Relaxed structures: ZrSe2I2

Biaxial strain was applied to ZrSe2I2 in the (001) plane. Positive strain is tensile. Indices refer to the conventional cell of the ordered crystal (C2/m). The atoms and the rest of the lattice relaxed, so that the only stress is the imposed one.

ZrSe2I2 (C2/m), relaxed in vdW-DF2 (VASP):
{"group": "C2/m", "cell": {"a": 7.58, "b": 13.208, "c": 7.804, "beta": 111.51}, "sites": [["I", "8j", 0.2377, 0.2044, 0.7574], ["Se", "4i", 0.1236, 0, 0.3055], ["Se", "4i", 0.1926, 0.5, 0.8898], ["Zr", "4g", 0, 0.1359, 0]]}

ZrSe2I2 (C2/m), relaxed in r2SCAN+D3(BJ)-ATM (our DFT code):
{"group": "C2/m", "cell": {"a": 7.314, "b": 12.789, "c": 7.55, "beta": 110.55}, "sites": [["I", "8j", 0.2369, 0.2047, 0.7573], ["Se", "4i", 0.1222, 0, 0.3041], ["Se", "4i", 0.1921, 0.5, 0.8907], ["Zr", "4g", 0, 0.1361, 0]]}

ZrSe2I2 (C2/m), relaxed in HSE06+D3(BJ) (our DFT code):
{"group": "C2/m", "cell": {"a": 7.108, "b": 12.609, "c": 7.251, "beta": 111.47}, "sites": [["I", "8j", 0.2356, 0.2031, 0.7504], ["Se", "4i", 0.1318, 0, 0.3178], ["Se", "4i", 0.1811, 0.5, 0.8846], ["Zr", "4g", 0, 0.1355, 0]]}

ZrSe2I2 (C2/m), relaxed in LDA (CP2K):
{"group": "C2/m", "cell": {"a": 7.138, "b": 12.568, "c": 7.25, "beta": 107.86}, "sites": [["I", "8j", 0.2496, 0.203, 0.7546], ["Se", "4i", 0.1075, 0, 0.3092], ["Se", "4i", 0.1924, 0.5, 0.893], ["Zr", "4g", 0, 0.1356, 0]]}

ZrSe2I2 (C2/m), -1% biaxial strain in the (001) plane, relaxed in r2SCAN+D3(BJ) (our DFT code):
{"group": "C2/m", "cell": {"a": 7.224, "b": 12.65, "c": 7.535, "beta": 110.55}, "sites": [["I", "8j", 0.2372, 0.2036, 0.7552], ["Se", "4i", 0.126, 0, 0.3058], ["Se", "4i", 0.1877, 0.5, 0.8909], ["Zr", "4g", 0, 0.1364, 0]]}

ZrSe2I2 (C2/m), -1% biaxial strain in the (001) plane, relaxed in rVV10 (our DFT code):
{"group": "C2/m", "cell": {"a": 7.252, "b": 12.783, "c": 7.489, "beta": 110.83}, "sites": [["I", "8j", 0.239, 0.2024, 0.7509], ["Se", "4i", 0.1284, 0, 0.3142], ["Se", "4i", 0.1827, 0.5, 0.8887], ["Zr", "4g", 0, 0.1358, 0]]}

ZrSe2I2 (C2/m), -1% biaxial strain in the (001) plane, relaxed in r2SCAN+D3(BJ)-ATM (our DFT code):
{"group": "C2/m", "cell": {"a": 7.241, "b": 12.661, "c": 7.577, "beta": 110.35}, "sites": [["I", "8j", 0.2377, 0.2038, 0.7565], ["Se", "4i", 0.1245, 0, 0.3036], ["Se", "4i", 0.189, 0.5, 0.8919], ["Zr", "4g", 0, 0.1365, 0]]}

ZrSe2I2 (C2/m), -1% biaxial strain in the (001) plane, relaxed in HSE06+D3(BJ) (our DFT code):
{"group": "C2/m", "cell": {"a": 7.038, "b": 12.483, "c": 7.284, "beta": 111.34}, "sites": [["I", "8j", 0.2356, 0.2024, 0.7494], ["Se", "4i", 0.1353, 0, 0.3172], ["Se", "4i", 0.1781, 0.5, 0.8866], ["Zr", "4g", 0, 0.1358, 0]]}

ZrSe2I2 (C2/m), +1% biaxial strain in the (001) plane, relaxed in r2SCAN+D3(BJ) (our DFT code):
{"group": "C2/m", "cell": {"a": 7.37, "b": 12.906, "c": 7.477, "beta": 110.86}, "sites": [["I", "8j", 0.2364, 0.2053, 0.7567], ["Se", "4i", 0.1206, 0, 0.3068], ["Se", "4i", 0.1939, 0.5, 0.8883], ["Zr", "4g", 0, 0.1357, 0]]}

ZrSe2I2 (C2/m), +1% biaxial strain in the (001) plane, relaxed in rVV10 (our DFT code):
{"group": "C2/m", "cell": {"a": 7.399, "b": 13.041, "c": 7.412, "beta": 111.15}, "sites": [["I", "8j", 0.2385, 0.2038, 0.7523], ["Se", "4i", 0.1222, 0, 0.3158], ["Se", "4i", 0.1887, 0.5, 0.8849], ["Zr", "4g", 0, 0.1351, 0]]}

ZrSe2I2 (C2/m), +1% biaxial strain in the (001) plane, relaxed in r2SCAN+D3(BJ)-ATM (our DFT code):
{"group": "C2/m", "cell": {"a": 7.388, "b": 12.917, "c": 7.518, "beta": 110.7}, "sites": [["I", "8j", 0.2366, 0.2055, 0.7579], ["Se", "4i", 0.1195, 0, 0.3047], ["Se", "4i", 0.1952, 0.5, 0.8894], ["Zr", "4g", 0, 0.1358, 0]]}

ZrSe2I2 (C2/m), +1% biaxial strain in the (001) plane, relaxed in HSE06+D3(BJ) (our DFT code):
{"group": "C2/m", "cell": {"a": 7.18, "b": 12.735, "c": 7.218, "beta": 111.62}, "sites": [["I", "8j", 0.2355, 0.2037, 0.7512], ["Se", "4i", 0.1284, 0, 0.3184], ["Se", "4i", 0.1843, 0.5, 0.8827], ["Zr", "4g", 0, 0.1351, 0]]}

ZrSe2I2 (C2/m), +2% biaxial strain in the (001) plane, relaxed in r2SCAN+D3(BJ) (our DFT code):
{"group": "C2/m", "cell": {"a": 7.443, "b": 13.034, "c": 7.449, "beta": 111.04}, "sites": [["I", "8j", 0.2359, 0.206, 0.7572], ["Se", "4i", 0.1182, 0, 0.3074], ["Se", "4i", 0.1971, 0.5, 0.8871], ["Zr", "4g", 0, 0.1354, 0]]}

ZrSe2I2 (C2/m), +2% biaxial strain in the (001) plane, relaxed in rVV10 (our DFT code):
{"group": "C2/m", "cell": {"a": 7.472, "b": 13.17, "c": 7.377, "beta": 111.34}, "sites": [["I", "8j", 0.2382, 0.2045, 0.7529], ["Se", "4i", 0.1193, 0, 0.3166], ["Se", "4i", 0.1918, 0.5, 0.8831], ["Zr", "4g", 0, 0.1348, 0]]}

ZrSe2I2 (C2/m), +2% biaxial strain in the (001) plane, relaxed in vdW-DF2 (VASP):
{"group": "C2/m", "cell": {"a": 7.73, "b": 13.472, "c": 7.732, "beta": 111.76}, "sites": [["I", "8j", 0.2377, 0.2059, 0.7583], ["Se", "4i", 0.1181, 0, 0.3067], ["Se", "4i", 0.1986, 0.5, 0.8871], ["Zr", "4g", 0, 0.1353, 0]]}

ZrSe2I2 (C2/m), +2% biaxial strain in the (001) plane, relaxed in r2SCAN+D3(BJ)-ATM (our DFT code):
{"group": "C2/m", "cell": {"a": 7.461, "b": 13.045, "c": 7.49, "beta": 110.88}, "sites": [["I", "8j", 0.2361, 0.2062, 0.7584], ["Se", "4i", 0.1171, 0, 0.3053], ["Se", "4i", 0.1984, 0.5, 0.8882], ["Zr", "4g", 0, 0.1355, 0]]}

ZrSe2I2 (C2/m), +2% biaxial strain in the (001) plane, relaxed in HSE06+D3(BJ) (our DFT code):
{"group": "C2/m", "cell": {"a": 7.251, "b": 12.861, "c": 7.189, "beta": 111.78}, "sites": [["I", "8j", 0.2353, 0.2043, 0.752], ["Se", "4i", 0.1252, 0, 0.3189], ["Se", "4i", 0.1874, 0.5, 0.8809], ["Zr", "4g", 0, 0.1348, 0]]}

ZrSe2I2 (C2/m), +2% biaxial strain in the (001) plane, relaxed in LDA (CP2K):
{"group": "C2/m", "cell": {"a": 7.279, "b": 12.819, "c": 7.195, "beta": 108.93}, "sites": [["I", "8j", 0.2449, 0.2045, 0.7554], ["Se", "4i", 0.1063, 0, 0.3118], ["Se", "4i", 0.1975, 0.5, 0.8894], ["Zr", "4g", 0, 0.1349, 0]]}

ZrSe2I2 (C2/m), +2% biaxial strain in the (001) plane, other dimensions held, relaxed in r2SCAN+D3(BJ) (our DFT code):
{"group": "C2/m", "cell": {"a": 7.443, "b": 13.034, "c": 7.526, "beta": 111.11}, "sites": [["I", "8j", 0.235, 0.2062, 0.7588], ["Se", "4i", 0.1194, 0, 0.3046], ["Se", "4i", 0.1972, 0.5, 0.889], ["Zr", "4g", 0, 0.1355, 0]]}

ZrSe2I2 (C2/m), +2% biaxial strain in the (001) plane, other dimensions held, relaxed in rVV10 (our DFT code):
{"group": "C2/m", "cell": {"a": 7.472, "b": 13.17, "c": 7.471, "beta": 111.41}, "sites": [["I", "8j", 0.237, 0.2048, 0.7544], ["Se", "4i", 0.1209, 0, 0.3131], ["Se", "4i", 0.1921, 0.5, 0.8858], ["Zr", "4g", 0, 0.135, 0]]}

ZrSe2I2 (C2/m), +2% biaxial strain in the (001) plane, other dimensions held, relaxed in r2SCAN+D3(BJ)-ATM (our DFT code):
{"group": "C2/m", "cell": {"a": 7.461, "b": 13.045, "c": 7.568, "beta": 110.93}, "sites": [["I", "8j", 0.2353, 0.2064, 0.76], ["Se", "4i", 0.118, 0, 0.3024], ["Se", "4i", 0.1985, 0.5, 0.89], ["Zr", "4g", 0, 0.1356, 0]]}

ZrSe2I2 (C2/m), +2% biaxial strain in the (001) plane, other dimensions held, relaxed in HSE06+D3(BJ) (our DFT code):
{"group": "C2/m", "cell": {"a": 7.251, "b": 12.861, "c": 7.272, "beta": 111.83}, "sites": [["I", "8j", 0.2342, 0.2046, 0.7534], ["Se", "4i", 0.1267, 0, 0.3158], ["Se", "4i", 0.1876, 0.5, 0.8834], ["Zr", "4g", 0, 0.1349, 0]]}
